Relaxed structures: Fm-3m KCl(100) on P-3m1 BaMg2As2(10-11)

4 cells of KCl(100) on 2 of BaMg2As2(10-11), with [011] along [1-210]; the film is strained by +1.3% and −2.1% in the plane and +0.4% along its normal. The learned potential PET-MAD placed the film on the substrate, for up to three pairs of terminations. DFT then relaxed up to 6 Å on each side of the interface, with the rest of the substrate held and the rest of the film rigid, and the same atoms of each slab alone.

The interface (28 As, 14 Ba, 24 Cl, 24 K and 28 Mg atoms), relaxed in r2SCAN+rVV10:
118
Lattice="4.468 0 0 0 17.2866 0 0 0 53.76" pbc="T T F"
Mg 4.466 3.123 6.74
Mg 2.232 11.767 6.74
As 2.233 4.406 7.132
As 4.467 13.049 7.132
Ba 4.466 6.921 7.263
Ba 2.232 15.564 7.263
As 4.466 0.687 7.601
As 2.232 9.33 7.601
Mg 2.233 1.92 8.454
Mg 4.467 10.563 8.454
Mg 2.233 4.846 9.8
Mg 4.468 13.49 9.8
As 4.466 6.15 10.564
As 2.232 14.793 10.564
Ba 2.232 8.617 10.832
Ba 4.466 17.26 10.832
As 2.233 2.455 11.065
As 4.467 11.098 11.065
Mg 0 3.744 11.818
Mg 2.234 12.387 11.818
Mg 0 6.596 13.275
Mg 2.234 15.239 13.275
As 2.234 7.887 14.071
As 0 16.53 14.071
Ba 2.234 1.714 14.277
Ba 0 10.357 14.277
As 0 4.185 14.482
As 2.234 12.828 14.482
Mg 2.234 5.476 15.278
Mg 0 14.12 15.278
Mg 2.234 8.328 16.735
Mg 0 16.971 16.735
As 2.234 0.976 17.531
As 0 9.619 17.531
Ba 0 3.446 17.737
Ba 2.234 12.09 17.737
As 2.234 5.917 17.942
As 0 14.561 17.942
Mg 0 7.209 18.738
Mg 2.234 15.852 18.738
Mg 2.234 1.417 20.195
Mg 0 10.06 20.195
As 0 2.708 20.991
As 2.234 11.351 20.991
Ba 2.234 5.179 21.197
Ba 0 13.822 21.197
As 0 7.649 21.402
As 2.234 16.293 21.402
Mg 0 0.298 22.198
Mg 2.234 8.941 22.198
Mg 0 3.149 23.655
Mg 2.234 11.792 23.655
As 2.232 4.446 24.421
As 0.003 13.089 24.421
Ba 0.007 6.917 24.66
Ba 2.229 15.56 24.66
As 4.431 0.738 24.885
As 2.273 9.381 24.885
Mg 2.182 2.043 25.653
Mg 0.054 10.686 25.654
Mg 2.159 4.947 27.058
Mg 0.079 13.59 27.058
As 4.455 6.208 27.933
As 2.251 14.851 27.932
Ba 4.347 0.029 28.164
Ba 2.36 8.672 28.164
As 2.059 2.499 28.302
As 0.18 11.142 28.302
Mg 4.264 3.785 28.901
Mg 2.444 12.429 28.901
K 1.143 6.266 31.236
K 1.104 14.911 31.236
Cl 3.702 4.022 31.444
Cl 3.109 8.473 31.395
Cl 3.011 12.666 31.444
Cl 3.605 17.116 31.395
K 1.469 1.916 31.547
K 0.776 10.56 31.548
Cl 1.137 6.277 34.473
K 3.335 8.426 34.527
Cl 1.131 14.922 34.474
K 3.401 17.07 34.528
Cl 1.18 1.96 34.587
K 3.405 4.133 34.552
Cl 1.089 10.603 34.587
K 3.332 12.777 34.551
K 1.138 1.968 37.657
Cl 3.372 4.129 37.657
K 1.138 6.29 37.657
Cl 3.372 8.45 37.657
K 1.138 10.611 37.657
Cl 3.372 12.772 37.657
K 1.138 14.933 37.657
Cl 3.372 17.094 37.657
Cl 1.138 1.968 40.788
K 3.372 4.129 40.788
Cl 1.138 6.29 40.788
K 3.372 8.45 40.788
Cl 1.138 10.611 40.788
K 3.372 12.772 40.788
Cl 1.138 14.933 40.788
K 3.372 17.094 40.788
K 1.145 1.972 43.915
Cl 3.376 4.133 43.914
K 1.145 6.294 43.915
Cl 3.376 8.454 43.914
K 1.145 10.616 43.915
Cl 3.376 12.776 43.914
K 1.145 14.938 43.915
Cl 3.376 17.097 43.914
Cl 1.135 1.97 47.037
K 3.37 4.131 47.012
Cl 1.135 6.292 47.037
K 3.37 8.453 47.012
Cl 1.135 10.614 47.037
K 3.37 12.774 47.012
Cl 1.135 14.935 47.037
K 3.37 17.096 47.012

The strained slab of Fm-3m KCl(100) alone (24 Cl and 24 K atoms), relaxed in r2SCAN+rVV10:
48
Lattice="4.468 0 0 0 17.2866 0 0 0 28.8" pbc="T T F"
K 1.15 1.992 6.613
Cl 3.377 4.152 6.589
K 1.145 6.314 6.612
Cl 3.378 8.477 6.588
K 1.141 10.635 6.613
Cl 3.381 12.795 6.589
K 1.147 14.957 6.613
Cl 3.38 17.121 6.588
Cl 1.144 1.992 9.707
K 3.38 4.153 9.704
Cl 1.148 6.313 9.707
K 3.388 8.473 9.704
Cl 1.152 10.635 9.707
K 3.387 12.796 9.704
Cl 1.148 14.957 9.708
K 3.379 17.117 9.703
K 1.15 1.994 12.832
Cl 3.384 4.155 12.832
K 1.15 6.316 12.832
Cl 3.384 8.476 12.832
K 1.15 10.637 12.832
Cl 3.384 12.798 12.832
K 1.15 14.959 12.832
Cl 3.384 17.12 12.832
Cl 1.15 1.994 15.963
K 3.384 4.155 15.963
Cl 1.15 6.316 15.963
K 3.384 8.476 15.963
Cl 1.15 10.637 15.963
K 3.384 12.798 15.963
Cl 1.15 14.959 15.963
K 3.384 17.12 15.963
K 1.157 1.998 19.09
Cl 3.388 4.158 19.09
K 1.157 6.32 19.09
Cl 3.388 8.48 19.09
K 1.157 10.642 19.09
Cl 3.388 12.802 19.09
K 1.157 14.963 19.09
Cl 3.388 17.123 19.09
Cl 1.147 1.996 22.212
K 3.382 4.157 22.188
Cl 1.147 6.318 22.212
K 3.382 8.479 22.188
Cl 1.147 10.64 22.212
K 3.382 12.8 22.188
Cl 1.147 14.961 22.212
K 3.382 17.122 22.188
